Relaxed surfaces of SiMnCrV2 (R3m)

Miller indices refer to the conventional cell with roughly a = 4.1 Å, c = 12.6 Å. A slab's termination, or an adsorbate's site, needn't be the most stable one. Unless it was free, the lattice is the bulk crystal's, which may come from another functional.

A (11-20) slab (12 Cr, 12 Mn, 12 Si and 24 V atoms), relaxed in r2SCAN:
60
Lattice="7.1905 0 0 -2.398 8.4454 0 0 0 24.939" pbc="T T F"
Cr 1.21 0.827 7.189
V 1.148 3.29 7.188
Cr 3.606 5.049 7.189
V 3.544 7.512 7.188
Si 3.607 0.052 7.343
V 5.946 1.595 7.272
Si -1.187 4.274 7.343
V 1.152 5.818 7.272
Mn 3.575 2.586 7.357
Mn -1.219 6.809 7.357
Si 0.003 0.003 9.31
V 2.403 1.585 9.339
Mn 0.003 2.555 9.31
Si 2.399 4.226 9.31
V 4.799 5.808 9.339
Mn 2.399 6.778 9.31
Cr 4.833 0.852 9.367
V 4.801 3.312 9.385
Cr 0.039 5.075 9.367
V 0.007 7.535 9.385
Si 3.608 0.041 11.446
Cr 1.201 0.864 11.414
V 5.998 1.584 11.441
Mn 3.595 2.569 11.426
V 1.206 3.317 11.426
Si -1.187 4.264 11.446
Cr 3.597 5.087 11.414
V 1.204 5.807 11.441
Mn -1.199 6.792 11.426
V 3.603 7.54 11.426
Si 0.012 0.041 13.493
Cr 4.796 0.864 13.525
V 2.403 1.584 13.498
Mn 0 2.569 13.513
V 4.802 3.317 13.513
Si 2.409 4.264 13.493
Cr 0.002 5.087 13.525
V 4.799 5.807 13.498
Mn 2.396 6.792 13.513
V 0.007 7.54 13.513
Si 3.598 0.003 15.629
Cr 1.238 0.852 15.572
V 5.998 1.585 15.6
Mn 3.598 2.555 15.629
V 1.206 3.312 15.554
Si -1.196 4.226 15.629
Cr 3.634 5.075 15.572
V 1.204 5.808 15.6
Mn -1.196 6.778 15.629
V 3.602 7.535 15.554
Si 0.012 0.052 17.596
Mn -0.02 2.586 17.582
Si 2.408 4.274 17.596
Mn 2.376 6.809 17.582
V 2.351 1.595 17.667
V 4.747 5.818 17.667
Cr 4.805 0.827 17.75
V 4.743 3.29 17.751
Cr 0.011 5.049 17.75
V -0.051 7.512 17.751

A (01-15) slab (12 Cr, 12 Mn, 12 Si and 24 V atoms), relaxed in r2SCAN with the first 20 atoms held:
60
Lattice="4.1516 0 0 0 14.66 0 0 0 25.0315" pbc="T T F"
Mn 0 2.913 11.422
Cr 0 5.854 11.435
Si 2.076 7.316 11.429
Mn 2.076 10.243 11.422
Cr 2.076 13.184 11.435
Si 0 14.646 11.429
V 2.076 1.504 11.503
V 2.076 4.461 11.538
V 0 8.834 11.503
V 0 11.791 11.538
Cr 2.076 2.915 13.506
Si 0 4.377 13.5
Mn 0 7.305 13.493
Cr 0 10.245 13.506
Si 2.076 11.707 13.5
Mn 2.076 14.635 13.493
V 0 1.522 13.609
V 2.076 5.895 13.574
V 2.076 8.852 13.609
V 0 13.225 13.574
V 0 0.004 7.262
Mn 2.076 1.45 7.306
Cr 2.076 4.443 7.288
V 2.076 7.334 7.262
Mn 0 8.78 7.306
Cr 0 11.773 7.288
V 0 3.012 7.371
Si 0 5.837 7.366
V 2.076 10.342 7.371
Si 2.076 13.167 7.366
Cr 0 1.451 9.329
Mn 2.076 5.865 9.32
Cr 2.076 8.781 9.329
Mn 0 13.195 9.32
Si 2.076 2.922 9.369
Si 0 10.252 9.369
V 2.076 0.066 9.466
V 0 4.415 9.451
V 0 7.396 9.466
V 2.076 11.745 9.451
Cr 2.076 7.304 15.547
Cr 0 14.634 15.547
Si 2.076 1.425 15.598
V 0 2.96 15.645
Mn 2.076 4.347 15.563
Si 0 8.755 15.598
V 2.076 10.29 15.645
Mn 0 11.677 15.563
V 0 5.931 15.703
V 2.076 13.261 15.703
Mn 0 1.453 17.53
Mn 2.076 8.783 17.53
Si 2.076 5.821 17.577
Si 0 13.151 17.577
Cr 0 4.391 17.738
Cr 2.076 11.721 17.738
V 2.076 2.971 17.805
V 0 7.321 17.761
V 0 10.301 17.805
V 2.076 14.651 17.761

A (0001) slab (8 Cr, 8 Mn, 8 Si and 16 V atoms, net moment 0.1 μB), relaxed in r2SCAN with the first 20 atoms held:
40
Lattice="4.1516 0 0 0 7.1905 0 0 0 30.5159" pbc="T T F"
Si 2.076 1.197 11.503
Si 0 4.792 11.503
Cr 0 2.395 12.34
Cr 2.076 5.991 12.34
V 2.076 3.594 13.058
V 0 7.189 13.058
Mn 2.076 1.197 14.044
Mn 0 4.792 14.044
V 0 2.395 14.791
V 2.076 5.99 14.791
Si 2.076 3.593 15.725
Si 0 7.189 15.725
Cr 2.076 1.196 16.563
Cr 0 4.792 16.563
V 0 2.395 17.281
V 2.076 5.99 17.281
Mn 2.076 3.593 18.267
Mn 0 7.188 18.267
V 2.076 1.196 19.013
V 0 4.791 19.013
Si 0 2.396 7.508
Si 2.076 5.991 7.508
Cr 2.076 3.594 8.085
Cr 0 7.189 8.085
V 2.076 1.197 8.731
V 0 4.793 8.731
Mn 0 2.396 9.885
Mn 2.076 5.991 9.885
V 2.076 3.594 10.551
V 0 7.19 10.551
Si 0 2.395 19.926
Si 2.076 5.99 19.926
Cr 2.076 3.594 20.814
Cr 0 7.19 20.814
V 2.076 1.198 21.559
V 0 4.793 21.559
Mn 0 2.396 22.408
Mn 2.076 5.991 22.408
V 0 -0.001 23.288
V 2.076 3.595 23.288

A (01-18) slab (16 Cr, 16 Mn, 16 Si and 32 V atoms), relaxed in r2SCAN with the first 30 atoms held:
80
Lattice="4.1516 0 0 0 20.951 0 0 0 25.7814" pbc="T T F"
V 0 3.75 10.798
V 0 14.226 10.798
Cr 2.076 5.136 10.972
Cr 2.076 15.612 10.972
Si 0 6.571 11.255
Si 0 17.046 11.255
V 2.076 8.044 11.628
V 2.076 18.52 11.628
Mn 0 9.441 11.828
Mn 0 19.917 11.828
V 2.076 0.46 12.247
V 2.076 10.936 12.247
Cr 0 1.846 12.421
Cr 0 12.322 12.421
Si 2.076 3.28 12.704
Si 2.076 13.756 12.704
V 0 4.754 13.077
V 0 15.229 13.077
Mn 2.076 6.151 13.277
Mn 2.076 16.627 13.277
V 0 7.645 13.696
V 0 18.121 13.696
Cr 2.076 9.032 13.87
Cr 2.076 19.507 13.87
Si 0 10.466 14.154
Si 0 20.941 14.154
V 2.076 1.464 14.526
V 2.076 11.939 14.526
Mn 0 2.861 14.726
Mn 0 13.336 14.726
V 0 7.272 7.273
V 0 17.747 7.273
Mn 2.076 8.867 7.513
Mn 2.076 19.343 7.513
V 0 10.341 7.867
V 0 20.816 7.867
Cr 2.076 1.316 8.091
Cr 2.076 11.792 8.091
Si 0 2.699 8.442
Si 0 13.175 8.442
V 2.076 4.237 8.595
V 2.076 14.713 8.595
Mn 0 5.544 9.03
Mn 0 16.019 9.03
V 2.076 7.027 9.329
V 2.076 17.502 9.329
Cr 0 8.397 9.452
Cr 0 18.873 9.452
Si 2.076 9.854 9.829
Si 2.076 20.329 9.829
V 0 0.843 10.178
V 0 11.318 10.178
Mn 2.076 2.286 10.33
Mn 2.076 12.762 10.33
V 2.076 4.383 15.166
V 2.076 14.858 15.166
Cr 0 5.751 15.287
Cr 0 16.226 15.287
Si 2.076 7.158 15.614
Si 2.076 17.633 15.614
V 0 8.655 15.971
V 0 19.13 15.971
Mn 2.076 10.032 16.132
Mn 2.076 20.508 16.132
V 0 1.083 16.7
V 0 11.559 16.7
Cr 2.076 2.451 16.863
Cr 2.076 12.926 16.863
Si 0 3.889 16.974
Si 0 14.364 16.974
V 2.076 5.313 17.456
Mn 0 6.793 17.524
V 2.076 15.788 17.456
Mn 0 17.269 17.524
V 2.076 8.236 18.093
V 2.076 18.712 18.093
Cr 0 9.643 18.251
Cr 0 20.119 18.251
Si 2.076 0.473 18.354
Si 2.076 10.948 18.354
